Relaxed surfaces of Bi4S3 (R-3m)

Miller indices refer to the conventional cell with roughly a = 4.2 Å, c = 39.7 Å. A slab's termination, or an adsorbate's site, needn't be the most stable one. Unless it was free, the lattice is the bulk crystal's, which may come from another functional.

A (0001) slab (4 Bi and 3 S atoms), relaxed in RPBE with the first 3 atoms held:
7
Lattice="4.155 0 0 -2.0775 3.5983 0 0 0 25.3405" pbc="T T F"
S 2.077 1.199 10.428
Bi 0 0 12.214
S 0 2.399 13.626
S 0 0 7.138
Bi 0 2.399 8.531
Bi 2.077 1.199 18.18
Bi 0 0 20.023

A (0001) slab (4 Bi and 3 S atoms), relaxed in RPBE with the first 4 atoms held:
7
Lattice="4.155 0 0 -2.0775 3.5983 0 0 0 25.3405" pbc="T T F"
Bi 0 0 4.068
Bi 2.077 1.199 5.91
S 0 2.399 10.465
Bi 0 0 11.876
S 2.077 1.199 13.724
Bi 0 2.399 15.607
S 0 0 17.001

A (0001) slab with H added as an adsorbate (12 Bi, 1 H and 9 S atoms), relaxed in RPBE with the first 12 atoms held:
22
Lattice="0 7.1966 0 -6.2324 3.5983 0 0 0 25.3405" pbc="T T F"
Bi 0 0 4.068
Bi -2.077 3.598 4.068
Bi -4.155 7.197 4.068
Bi -2.077 1.199 5.91
Bi -4.155 4.798 5.91
Bi 0 4.798 5.91
S -4.155 2.399 10.465
S 0 2.399 10.465
S -2.077 5.997 10.465
Bi 0 0 11.876
Bi -2.077 3.598 11.876
Bi -4.155 7.197 11.876
S -4.091 4.832 13.744
S -6.23 8.323 13.744
S -2.115 1.221 13.797
Bi -4.106 2.371 15.55
Bi -0.051 2.458 15.614
Bi -2.154 6.011 15.614
S -2.13 3.608 16.982
S -4.19 7.237 16.982
S -0.442 0.255 17.446
H -1.431 0.826 18.191

A (0001) slab with H added as an adsorbate (12 Bi, 1 H and 9 S atoms), relaxed in RPBE with the first 12 atoms held:
22
Lattice="0 7.1966 0 -6.2324 3.5983 0 0 0 25.3405" pbc="T T F"
Bi 0 0 4.068
Bi -2.077 3.598 4.068
Bi -4.155 7.197 4.068
Bi -2.077 1.199 5.91
Bi -4.155 4.798 5.91
Bi 0 4.798 5.91
S -4.155 2.399 10.465
S 0 2.399 10.465
S -2.077 5.997 10.465
Bi 0 0 11.876
Bi -2.077 3.598 11.876
Bi -4.155 7.197 11.876
S -2.095 1.214 13.813
S -4.142 4.809 13.806
S -6.231 8.382 13.8
Bi -2.217 5.899 15.558
Bi -6.228 6.149 15.571
Bi -3.994 9.49 15.559
S -0.023 0.027 17.045
S -2.077 3.594 17.027
S -4.145 7.193 17.027
H -0.151 0.154 18.393

A (0001) slab with H added as an adsorbate (12 Bi, 1 H and 9 S atoms), relaxed in RPBE with the first 15 atoms held:
22
Lattice="0 7.1966 0 -6.2324 3.5983 0 0 0 25.3405" pbc="T T F"
S 0 0 5.888
S -2.077 3.598 5.888
S -4.155 7.197 5.888
Bi -4.155 2.399 7.281
Bi 0 2.399 7.281
Bi -2.077 5.997 7.281
S -2.077 1.199 9.178
S -4.155 4.798 9.178
S 0 4.798 9.178
Bi 0 0 10.964
Bi -2.077 3.598 10.964
Bi -4.155 7.197 10.964
S -4.155 2.399 12.376
S 0 2.399 12.376
S -2.077 5.997 12.376
H -2.806 1.62 16.068
Bi -1.455 0.84 17.058
Bi -3.766 4.35 17.516
Bi -5.65 8.283 17.516
Bi -1.511 3.08 19.132
Bi -3.423 6.965 19.132
Bi -5.209 3.007 19.783

A (0001) slab (12 Bi and 9 S atoms), relaxed in RPBE with the first 12 atoms held:
21
Lattice="0 7.1966 0 -6.2324 3.5983 0 0 0 25.3405" pbc="T T F"
Bi 0 0 4.068
Bi -2.077 3.598 4.068
Bi -4.155 7.197 4.068
Bi -2.077 1.199 5.91
Bi -4.155 4.798 5.91
Bi 0 4.798 5.91
S -4.155 2.399 10.465
S 0 2.399 10.465
S -2.077 5.997 10.465
Bi 0 0 11.876
Bi -2.077 3.598 11.876
Bi -4.155 7.197 11.876
S -2.081 1.201 13.726
S -4.157 4.797 13.725
S -0.001 4.799 13.725
Bi -4.156 2.4 15.609
Bi -0.001 2.4 15.609
Bi -2.079 5.998 15.609
S -0.002 0.001 17.003
S -2.079 3.6 17.003
S -4.157 7.197 17.003

A (0001) slab with OH added as an adsorbate (12 Bi, 1 H, 1 O and 9 S atoms), relaxed in RPBE with the first 15 atoms held:
23
Lattice="0 7.1966 0 -6.2324 3.5983 0 0 0 25.3405" pbc="T T F"
S 0 0 5.888
S -2.077 3.598 5.888
S -4.155 7.197 5.888
Bi -4.155 2.399 7.281
Bi 0 2.399 7.281
Bi -2.077 5.997 7.281
S -2.077 1.199 9.178
S -4.155 4.798 9.178
S 0 4.798 9.178
Bi 0 0 10.964
Bi -2.077 3.598 10.964
Bi -4.155 7.197 10.964
S -4.155 2.399 12.376
S 0 2.399 12.376
S -2.077 5.997 12.376
Bi -2.136 1.278 17.217
Bi -4.15 4.761 17.218
Bi -6.166 8.474 17.213
Bi -6.187 3.61 19.18
Bi -2.121 3.61 19.188
Bi -4.154 7.285 19.176
O -4.139 2.446 20.369
H -4.134 2.45 21.344

A (0001) slab with OH added as an adsorbate (12 Bi, 1 H, 1 O and 9 S atoms), relaxed in RPBE with the first 15 atoms held:
23
Lattice="0 7.1966 0 -6.2324 3.5983 0 0 0 25.3405" pbc="T T F"
S 0 0 5.888
S -2.077 3.598 5.888
S -4.155 7.197 5.888
Bi -4.155 2.399 7.281
Bi 0 2.399 7.281
Bi -2.077 5.997 7.281
S -2.077 1.199 9.178
S -4.155 4.798 9.178
S 0 4.798 9.178
Bi 0 0 10.964
Bi -2.077 3.598 10.964
Bi -4.155 7.197 10.964
S -4.155 2.399 12.376
S 0 2.399 12.376
S -2.077 5.997 12.376
H -4.155 9.52 15.243
O -4.155 9.511 16.221
Bi -4.155 4.627 17.342
Bi -6.181 8.316 17.356
Bi -2.129 8.316 17.356
Bi -2.144 3.457 19.32
Bi -4.155 7.166 19.327
Bi -6.166 10.654 19.32

A (0001) slab (12 Bi and 9 S atoms), relaxed in RPBE with the first 15 atoms held:
21
Lattice="0 7.1966 0 -6.2324 3.5983 0 0 0 25.3405" pbc="T T F"
S 0 0 5.888
S -2.077 3.598 5.888
S -4.155 7.197 5.888
Bi -4.155 2.399 7.281
Bi 0 2.399 7.281
Bi -2.077 5.997 7.281
S -2.077 1.199 9.178
S -4.155 4.798 9.178
S 0 4.798 9.178
Bi 0 0 10.964
Bi -2.077 3.598 10.964
Bi -4.155 7.197 10.964
S -4.155 2.399 12.376
S 0 2.399 12.376
S -2.077 5.997 12.376
Bi -2.012 1.723 16.968
Bi -4.089 5.321 16.967
Bi -6.167 8.92 16.968
Bi -6.166 4.123 18.81
Bi -2.013 4.122 18.809
Bi -4.089 7.721 18.809

A (0001) slab with N added as an adsorbate (12 Bi, 1 N and 9 S atoms), relaxed in RPBE with the first 15 atoms held:
22
Lattice="0 7.1966 0 -6.2324 3.5983 0 0 0 25.3405" pbc="T T F"
S 0 0 5.888
S -2.077 3.598 5.888
S -4.155 7.197 5.888
Bi -4.155 2.399 7.281
Bi 0 2.399 7.281
Bi -2.077 5.997 7.281
S -2.077 1.199 9.178
S -4.155 4.798 9.178
S 0 4.798 9.178
Bi 0 0 10.964
Bi -2.077 3.598 10.964
Bi -4.155 7.197 10.964
S -4.155 2.399 12.376
S 0 2.399 12.376
S -2.077 5.997 12.376
Bi -2.081 8.394 16.358
Bi -4.047 4.23 17.195
Bi -0.437 5.175 17.195
Bi -3.984 7.295 18.309
N -1.761 1.382 18.592
Bi -1.958 3.544 19.325
Bi -6.22 3.73 19.325

A (0001) slab with N added as an adsorbate (12 Bi, 1 N and 9 S atoms), relaxed in RPBE with the first 12 atoms held:
22
Lattice="0 7.1966 0 -6.2324 3.5983 0 0 0 25.3405" pbc="T T F"
Bi 0 0 4.068
Bi -2.077 3.598 4.068
Bi -4.155 7.197 4.068
Bi -2.077 1.199 5.91
Bi -4.155 4.798 5.91
Bi 0 4.798 5.91
S -4.155 2.399 10.465
S 0 2.399 10.465
S -2.077 5.997 10.465
Bi 0 0 11.876
Bi -2.077 3.598 11.876
Bi -4.155 7.197 11.876
S -4.163 4.844 13.732
S -6.196 8.366 13.732
S -2.128 8.367 13.655
Bi -4.061 2.51 15.569
Bi -1.934 6.023 15.569
Bi -0.062 2.363 15.775
S -2.149 3.675 17.032
S -6.202 10.695 17.032
S -3.681 7.47 17.352
N -5.059 6.675 17.459

A (0001) slab with C added as an adsorbate (12 Bi, 1 C and 9 S atoms), relaxed in RPBE with the first 12 atoms held:
22
Lattice="0 7.1966 0 -6.2324 3.5983 0 0 0 25.3405" pbc="T T F"
Bi 0 0 4.068
Bi -2.077 3.598 4.068
Bi -4.155 7.197 4.068
Bi -2.077 1.199 5.91
Bi -4.155 4.798 5.91
Bi 0 4.798 5.91
S -4.155 2.399 10.465
S 0 2.399 10.465
S -2.077 5.997 10.465
Bi 0 0 11.876
Bi -2.077 3.598 11.876
Bi -4.155 7.197 11.876
S -2.141 1.293 13.69
S -4.106 4.696 13.69
S -6.151 8.443 13.812
Bi -4.362 9.476 15.482
Bi -0.126 2.345 15.708
Bi -2.187 5.915 15.708
C -1.769 3.776 16.938
S -4.267 7.144 17.031
S -0.102 7.126 17.031
S -2.341 3.446 18.413

A (0001) slab with O added as an adsorbate (12 Bi, 1 O and 9 S atoms), relaxed in RPBE with the first 15 atoms held:
22
Lattice="0 7.1966 0 -6.2324 3.5983 0 0 0 25.3405" pbc="T T F"
S 0 0 5.888
S -2.077 3.598 5.888
S -4.155 7.197 5.888
Bi -4.155 2.399 7.281
Bi 0 2.399 7.281
Bi -2.077 5.997 7.281
S -2.077 1.199 9.178
S -4.155 4.798 9.178
S 0 4.798 9.178
Bi 0 0 10.964
Bi -2.077 3.598 10.964
Bi -4.155 7.197 10.964
S -4.155 2.399 12.376
S 0 2.399 12.376
S -2.077 5.997 12.376
Bi -6.062 6.761 16.959
Bi -2.248 6.761 16.959
Bi -4.155 3.46 17.644
Bi -1.839 1.92 18.854
Bi -0.238 5.519 18.854
Bi -4.155 6.506 19.358
O -4.155 4.393 19.576

A (0001) slab with O added as an adsorbate (12 Bi, 1 O and 9 S atoms), relaxed in RPBE with the first 15 atoms held:
22
Lattice="0 7.1966 0 -6.2324 3.5983 0 0 0 25.3405" pbc="T T F"
S 0 0 5.888
S -2.077 3.598 5.888
S -4.155 7.197 5.888
Bi -4.155 2.399 7.281
Bi 0 2.399 7.281
Bi -2.077 5.997 7.281
S -2.077 1.199 9.178
S -4.155 4.798 9.178
S 0 4.798 9.178
Bi 0 0 10.964
Bi -2.077 3.598 10.964
Bi -4.155 7.197 10.964
S -4.155 2.399 12.376
S 0 2.399 12.376
S -2.077 5.997 12.376
Bi -2.303 1.329 17.204
Bi -3.724 4.667 17.304
Bi -5.903 8.088 17.304
Bi -5.861 3.384 19.136
Bi -2.119 3.35 19.497
Bi -3.961 7.357 19.497
O -4.145 2.393 20.22

A (0001) slab with CO added as an adsorbate (12 Bi, 1 C, 1 O and 9 S atoms), relaxed in RPBE with the first 15 atoms held:
23
Lattice="0 7.1966 0 -6.2324 3.5983 0 0 0 25.3405" pbc="T T F"
S 0 0 5.888
S -2.077 3.598 5.888
S -4.155 7.197 5.888
Bi -4.155 2.399 7.281
Bi 0 2.399 7.281
Bi -2.077 5.997 7.281
S -2.077 1.199 9.178
S -4.155 4.798 9.178
S 0 4.798 9.178
Bi 0 0 10.964
Bi -2.077 3.598 10.964
Bi -4.155 7.197 10.964
S -4.155 2.399 12.376
S 0 2.399 12.376
S -2.077 5.997 12.376
Bi -2.103 1.232 16.833
Bi -4.184 4.831 16.832
Bi -0.027 4.834 16.84
Bi -0.027 0.038 18.679
Bi -2.109 3.631 18.674
Bi -4.179 7.229 18.675
C -0.355 4.937 22.93
O -5.884 7.657 23.111

A (0001) slab with CO added as an adsorbate (12 Bi, 1 C, 1 O and 9 S atoms), relaxed in RPBE with the first 12 atoms held:
23
Lattice="0 7.1966 0 -6.2324 3.5983 0 0 0 25.3405" pbc="T T F"
Bi 0 0 4.068
Bi -2.077 3.598 4.068
Bi -4.155 7.197 4.068
Bi -2.077 1.199 5.91
Bi -4.155 4.798 5.91
Bi 0 4.798 5.91
S -4.155 2.399 10.465
S 0 2.399 10.465
S -2.077 5.997 10.465
Bi 0 0 11.876
Bi -2.077 3.598 11.876
Bi -4.155 7.197 11.876
S -2.077 1.2 13.724
S -4.156 4.798 13.724
S 0 4.797 13.725
Bi 0 2.398 15.609
Bi -2.076 5.997 15.607
Bi -4.156 9.595 15.607
S -2.078 3.599 17.002
S -4.155 7.197 17.002
S 0 7.194 17.003
C 0 3.244 20.946
O 0 4.306 21.358

A (0001) slab with H added as an adsorbate (12 Bi, 1 H and 9 S atoms), relaxed in RPBE with the first 12 atoms held:
22
Lattice="0 7.2107 0 -6.2447 3.6054 0 0 0 25.2014" pbc="T T F"
Bi 0 0 3.972
Bi -2.082 3.605 3.972
Bi -4.163 7.211 3.972
Bi -4.163 2.404 5.809
Bi 0 2.404 5.809
Bi -2.082 6.009 5.809
S -2.082 1.202 10.366
S -4.163 4.807 10.366
S 0 4.807 10.366
Bi 0 0 11.772
Bi -2.082 3.605 11.772
Bi -4.163 7.211 11.772
S -4.147 2.429 13.674
S -0.059 2.37 13.711
S -2.051 6.01 13.674
Bi -1.944 1.281 15.419
Bi -4.158 4.728 15.492
Bi -0.066 4.851 15.492
S 0.001 0.001 16.887
S -2.081 3.606 16.887
S -4.467 7.035 17.213
H -5.417 6.487 18.018

A (0001) slab with H added as an adsorbate (12 Bi, 1 H and 9 S atoms), relaxed in RPBE with the first 12 atoms held:
22
Lattice="0 7.2107 0 -6.2447 3.6054 0 0 0 25.2014" pbc="T T F"
Bi 0 0 3.972
Bi -2.082 3.605 3.972
Bi -4.163 7.211 3.972
Bi -4.163 2.404 5.809
Bi 0 2.404 5.809
Bi -2.082 6.009 5.809
S -2.082 1.202 10.366
S -4.163 4.807 10.366
S 0 4.807 10.366
Bi 0 0 11.772
Bi -2.082 3.605 11.772
Bi -4.163 7.211 11.772
S -4.153 2.401 13.7
S -6.242 6.018 13.7
S -2.087 6.006 13.695
Bi -0.011 4.619 15.442
Bi -4.021 4.889 15.448
Bi -2.25 8.497 15.442
S -6.232 3.613 16.894
S -2.084 3.6 16.91
S -4.169 7.211 16.91
H -6.159 3.655 18.25

A (0001) slab with H added as an adsorbate (12 Bi, 1 H and 9 S atoms), relaxed in RPBE with the first 15 atoms held:
22
Lattice="0 7.2107 0 -6.2447 3.6054 0 0 0 25.2014" pbc="T T F"
S 0 0 5.874
S -2.082 3.605 5.874
S -4.163 7.211 5.874
Bi -2.082 1.202 7.262
Bi -4.163 4.807 7.262
Bi 0 4.807 7.262
S -4.163 2.404 9.158
S 0 2.404 9.158
S -2.082 6.009 9.158
Bi 0 0 10.929
Bi -2.082 3.605 10.929
Bi -4.163 7.211 10.929
S -2.082 1.202 12.335
S -4.163 4.807 12.335
S 0 4.807 12.335
H -3.31 1.911 15.978
Bi -4.652 2.686 16.982
Bi -0.449 2.445 17.378
Bi -2.342 6.377 17.378
Bi -2.649 3.765 19.018
Bi -4.585 7.623 19.018
Bi -0.939 0.542 19.649

A (0001) slab (12 Bi and 9 S atoms), relaxed in RPBE with the first 12 atoms held:
21
Lattice="0 7.2107 0 -6.2447 3.6054 0 0 0 25.2014" pbc="T T F"
Bi 0 0 3.972
Bi -2.082 3.605 3.972
Bi -4.163 7.211 3.972
Bi -4.163 2.404 5.809
Bi 0 2.404 5.809
Bi -2.082 6.009 5.809
S -2.082 1.202 10.366
S -4.163 4.807 10.366
S 0 4.807 10.366
Bi 0 0 11.772
Bi -2.082 3.605 11.772
Bi -4.163 7.211 11.772
S -0.005 2.401 13.619
S -2.084 6.012 13.617
S -4.162 9.611 13.617
Bi -2.08 1.202 15.498
Bi -4.164 4.808 15.502
Bi 0 4.806 15.502
S -2.084 3.605 16.889
S -4.166 7.209 16.889
S -0.001 7.209 16.889

A (0001) slab with OH added as an adsorbate (12 Bi, 1 H, 1 O and 9 S atoms), relaxed in RPBE with the first 15 atoms held:
23
Lattice="0 7.2107 0 -6.2447 3.6054 0 0 0 25.2014" pbc="T T F"
S 0 0 5.874
S -2.082 3.605 5.874
S -4.163 7.211 5.874
Bi -2.082 1.202 7.262
Bi -4.163 4.807 7.262
Bi 0 4.807 7.262
S -4.163 2.404 9.158
S 0 2.404 9.158
S -2.082 6.009 9.158
Bi 0 0 10.929
Bi -2.082 3.605 10.929
Bi -4.163 7.211 10.929
S -2.082 1.202 12.335
S -4.163 4.807 12.335
S 0 4.807 12.335
Bi -4.098 2.366 17.168
Bi -0.058 2.359 17.173
Bi -2.072 6.082 17.173
Bi -0.046 0.027 19.146
Bi -2.08 3.552 19.128
Bi -4.116 7.236 19.128
O -2.063 1.191 20.318
H -2.057 1.188 21.293

A (0001) slab with OH added as an adsorbate (12 Bi, 1 H, 1 O and 9 S atoms), relaxed in RPBE with the first 15 atoms held:
23
Lattice="0 7.2107 0 -6.2447 3.6054 0 0 0 25.2014" pbc="T T F"
S 0 0 5.874
S -2.082 3.605 5.874
S -4.163 7.211 5.874
Bi -2.082 1.202 7.262
Bi -4.163 4.807 7.262
Bi 0 4.807 7.262
S -4.163 2.404 9.158
S 0 2.404 9.158
S -2.082 6.009 9.158
Bi 0 0 10.929
Bi -2.082 3.605 10.929
Bi -4.163 7.211 10.929
S -2.082 1.202 12.335
S -4.163 4.807 12.335
S 0 4.807 12.335
Bi -3.959 2.286 17
Bi -0.453 3.399 17.232
Bi -3.17 5.904 17.232
Bi -0.398 0.23 17.607
Bi -2.631 3.755 19.28
Bi -4.568 7.611 19.28
O -0.1 0.058 19.75
H -0.851 0.491 20.193

A (0001) slab with OH added as an adsorbate (12 Bi, 1 H, 1 O and 9 S atoms), relaxed in RPBE with the first 15 atoms held:
23
Lattice="0 7.2107 0 -6.2447 3.6054 0 0 0 25.2014" pbc="T T F"
S 0 0 5.874
S -2.082 3.605 5.874
S -4.163 7.211 5.874
Bi -2.082 1.202 7.262
Bi -4.163 4.807 7.262
Bi 0 4.807 7.262
S -4.163 2.404 9.158
S 0 2.404 9.158
S -2.082 6.009 9.158
Bi 0 0 10.929
Bi -2.082 3.605 10.929
Bi -4.163 7.211 10.929
S -2.082 1.202 12.335
S -4.163 4.807 12.335
S 0 4.807 12.335
H -2.04 8.384 15.176
O -2.038 8.379 16.153
Bi -0.009 2.323 17.275
Bi -2.035 6.023 17.283
Bi -4.062 9.534 17.276
Bi -2.035 3.484 19.243
Bi -4.053 7.202 19.246
Bi -0.019 7.204 19.247
